Relaxed structures: Pa-3 RuS2(100) on C2/c Ba2ZnO3(001)

2 cells of RuS2(100) on 2 of Ba2ZnO3(001), with [010] along [100]; the film is strained by +3.3% and +0.8% in the plane and −0.5% along its normal. The learned potential PET-MAD placed the film on the substrate, for up to three pairs of terminations. DFT then relaxed up to 6 Å on each side of the interface, with the rest of the substrate held and the rest of the film rigid, and the same atoms of each slab alone.

The interface (24 Ba, 36 O, 32 Ru, 64 S and 12 Zn atoms), relaxed in r2SCAN+rVV10:
168
Lattice="5.8028 0 0 0 11.3282 0 0 0 53.76" pbc="T T F"
O 0.705 4.355 6.91
O 3.606 10.02 6.91
Ba 3.178 4.28 7.226
Ba 0.277 9.944 7.226
O 2.915 1.947 8.074
O 0.014 7.611 8.074
Zn 3.253 0.021 8.243
Zn 0.351 5.685 8.243
Ba 0.329 2.322 8.285
Ba 3.23 7.986 8.285
O 4.865 4.572 9.403
O 2.006 5.615 9.369
O 1.963 10.236 9.403
O 4.907 11.279 9.369
Zn 3.605 5.649 10.488
Zn 0.703 11.313 10.488
Ba 3.586 2.306 10.673
Ba 0.684 7.97 10.673
O 0.955 1.919 10.885
O 3.857 7.583 10.885
Ba 0.692 4.479 11.595
Ba 3.593 10.143 11.595
O 3.439 4.546 12.13
O 0.537 10.21 12.13
O 3.748 1.118 12.992
O 0.846 6.782 12.992
Ba 0.7 1.177 13.504
Ba 3.602 6.841 13.504
O 0.402 3.725 14.227
O 3.303 9.389 14.227
Ba 3.605 3.339 14.474
Ba 0.704 9.003 14.474
Zn 0.693 5.641 14.607
Zn 3.594 11.305 14.607
O 2.332 1.077 15.694
O 2.332 5.631 15.694
O 5.234 6.741 15.694
O 5.234 11.295 15.694
Zn 3.972 5.641 16.781
Zn 1.07 11.305 16.781
Ba 1.06 3.339 16.914
Ba 3.961 9.003 16.914
O 4.263 3.725 17.161
O 1.361 9.389 17.161
Ba 3.964 1.177 17.884
Ba 1.063 6.841 17.884
O 0.917 1.118 18.397
O 3.818 6.782 18.397
O 1.226 4.546 19.258
O 4.127 10.21 19.258
Ba 3.899 4.436 19.802
Ba 1.142 10.2 19.788
O 0.869 7.663 20.432
O 3.877 1.867 20.513
Ba 0.921 2.337 20.655
Ba 4.102 7.96 20.688
Zn 1.046 5.737 20.817
Zn 3.992 11.305 20.971
O 5.505 4.719 21.841
O 2.689 5.914 21.936
O 5.603 10.877 22.031
O 2.64 10.417 22.257
O 1.718 2.169 23.004
Ba 1.496 8.062 22.988
Zn 1.287 0.297 23.22
Zn 4.295 5.683 23.17
O 4.896 7.517 23.285
Ba 4.292 2.099 23.476
Ba 1.398 4.496 23.745
Ba 4.431 9.886 24.122
O 4.036 4.277 24.529
O 0.097 0.421 24.802
S 2.693 0.435 26.189
S 2.65 6.156 26.214
S 1.169 8.909 26.233
S 1.155 3.217 26.276
Ru 3.361 4.034 26.733
Ru 0.51 1.07 26.798
Ru 0.521 6.801 26.885
Ru 3.33 9.63 26.905
S 4.052 1.74 27.296
S 5.626 4.558 27.364
S 4.034 7.42 27.383
S 5.611 10.244 27.398
S 1.115 1.682 28.926
S 2.733 4.497 28.894
S 1.141 7.35 28.953
S 2.71 10.218 28.971
Ru 3.376 1.057 29.555
Ru 0.466 3.886 29.572
Ru 3.382 6.719 29.561
Ru 0.478 9.553 29.559
S 5.621 0.432 30.188
S 4.038 3.253 30.175
S 5.614 6.069 30.194
S 4.043 8.908 30.198
S 2.728 0.417 31.732
S 1.132 3.25 31.731
S 2.728 6.082 31.732
S 1.132 8.915 31.731
Ru 0.482 1.056 32.351
Ru 3.376 3.886 32.351
Ru 0.482 6.72 32.351
Ru 3.376 9.55 32.351
S 4.032 1.689 32.972
S 5.631 4.522 32.972
S 4.032 7.353 32.972
S 5.631 10.186 32.972
S 1.132 1.689 34.525
S 2.731 4.52 34.525
S 1.132 7.353 34.525
S 2.731 10.184 34.525
Ru 3.386 1.052 35.147
Ru 0.479 3.884 35.146
Ru 3.386 6.717 35.147
Ru 0.479 9.548 35.146
S 5.63 0.418 35.765
S 4.037 3.249 35.765
S 5.63 6.082 35.765
S 4.037 8.913 35.765
S 2.728 0.417 37.319
S 1.132 3.25 37.319
S 2.728 6.082 37.319
S 1.132 8.915 37.319
Ru 0.482 1.056 37.938
Ru 3.376 3.886 37.938
Ru 0.482 6.72 37.938
Ru 3.376 9.55 37.938
S 4.032 1.689 38.559
S 5.631 4.522 38.559
S 4.032 7.353 38.559
S 5.631 10.186 38.559
S 1.132 1.689 40.112
S 2.731 4.52 40.112
S 1.132 7.353 40.112
S 2.731 10.184 40.112
Ru 3.386 1.052 40.734
Ru 0.479 3.884 40.734
Ru 3.386 6.717 40.734
Ru 0.479 9.548 40.734
S 5.63 0.418 41.352
S 4.037 3.249 41.352
S 5.63 6.082 41.352
S 4.037 8.913 41.352
S 2.714 0.41 42.9
S 1.149 3.243 42.901
S 2.714 6.074 42.9
S 1.149 8.907 42.901
Ru 0.471 1.048 43.523
Ru 3.392 3.879 43.521
Ru 0.471 6.712 43.523
Ru 3.392 9.543 43.521
S 4.034 1.703 44.14
S 5.632 4.534 44.141
S 4.034 7.367 44.14
S 5.632 10.198 44.141
S 1.138 1.748 45.741
S 2.725 4.579 45.737
S 1.138 7.412 45.741
S 2.725 10.243 45.737
Ru 3.442 1.15 46.196
Ru 0.423 3.983 46.198
Ru 3.442 6.814 46.196
Ru 0.423 9.647 46.198
S 5.59 0.458 46.869
S 4.072 3.288 46.863
S 5.59 6.122 46.869
S 4.072 8.952 46.863

The strained slab of Pa-3 RuS2(100) alone (32 Ru and 64 S atoms), relaxed in r2SCAN+rVV10:
96
Lattice="5.8028 0 0 0 11.3282 0 0 0 34.56" pbc="T T F"
S 2.692 0.448 6.94
S 1.175 3.281 6.94
S 2.693 6.112 6.941
S 1.175 8.945 6.94
Ru 0.551 1.165 7.61
Ru 3.317 3.997 7.61
Ru 0.551 6.83 7.61
Ru 3.317 9.661 7.61
S 4.038 1.757 8.088
S 5.633 4.589 8.088
S 4.039 7.421 8.088
S 5.633 10.253 8.088
S 1.142 1.705 9.672
S 2.727 4.537 9.671
S 1.142 7.369 9.672
S 2.727 10.201 9.671
Ru 3.392 1.065 10.3
Ru 0.478 3.897 10.3
Ru 3.392 6.729 10.3
Ru 0.478 9.562 10.3
S 5.623 0.428 10.929
S 4.049 3.259 10.929
S 5.623 6.092 10.929
S 4.049 8.923 10.929
S 2.733 0.425 12.47
S 1.137 3.258 12.469
S 2.733 6.089 12.47
S 1.137 8.922 12.469
Ru 0.487 1.063 13.089
Ru 3.381 3.894 13.088
Ru 0.487 6.727 13.089
Ru 3.381 9.558 13.088
S 4.037 1.697 13.709
S 5.636 4.529 13.709
S 4.037 7.361 13.709
S 5.636 10.194 13.709
S 1.137 1.697 15.262
S 2.736 4.528 15.263
S 1.137 7.361 15.262
S 2.736 10.192 15.263
Ru 3.391 1.06 15.884
Ru 0.484 3.892 15.884
Ru 3.391 6.724 15.884
Ru 0.484 9.556 15.884
S 5.635 0.426 16.503
S 4.041 3.256 16.503
S 5.635 6.09 16.503
S 4.041 8.921 16.503
S 2.733 0.425 18.057
S 1.137 3.258 18.056
S 2.733 6.089 18.057
S 1.137 8.922 18.056
Ru 0.487 1.063 18.676
Ru 3.381 3.894 18.675
Ru 0.487 6.727 18.676
Ru 3.381 9.558 18.675
S 4.037 1.697 19.297
S 5.636 4.529 19.297
S 4.037 7.361 19.297
S 5.636 10.194 19.297
S 1.137 1.697 20.85
S 2.736 4.528 20.85
S 1.137 7.361 20.85
S 2.736 10.192 20.85
Ru 3.391 1.06 21.471
Ru 0.484 3.892 21.471
Ru 3.391 6.724 21.471
Ru 0.484 9.556 21.471
S 5.635 0.426 22.09
S 4.041 3.256 22.09
S 5.635 6.09 22.09
S 4.041 8.921 22.09
S 2.719 0.418 23.637
S 1.154 3.251 23.638
S 2.719 6.082 23.637
S 1.154 8.915 23.638
Ru 0.476 1.055 24.261
Ru 3.397 3.886 24.259
Ru 0.476 6.719 24.261
Ru 3.397 9.55 24.259
S 4.038 1.711 24.877
S 5.637 4.542 24.878
S 4.038 7.375 24.877
S 5.637 10.206 24.878
S 1.143 1.756 26.478
S 2.73 4.587 26.474
S 1.143 7.42 26.478
S 2.73 10.251 26.474
Ru 3.446 1.157 26.934
Ru 0.428 3.991 26.936
Ru 3.446 6.821 26.934
Ru 0.428 9.655 26.936
S 5.595 0.466 27.606
S 4.077 3.296 27.6
S 5.595 6.13 27.606
S 4.077 8.96 27.6
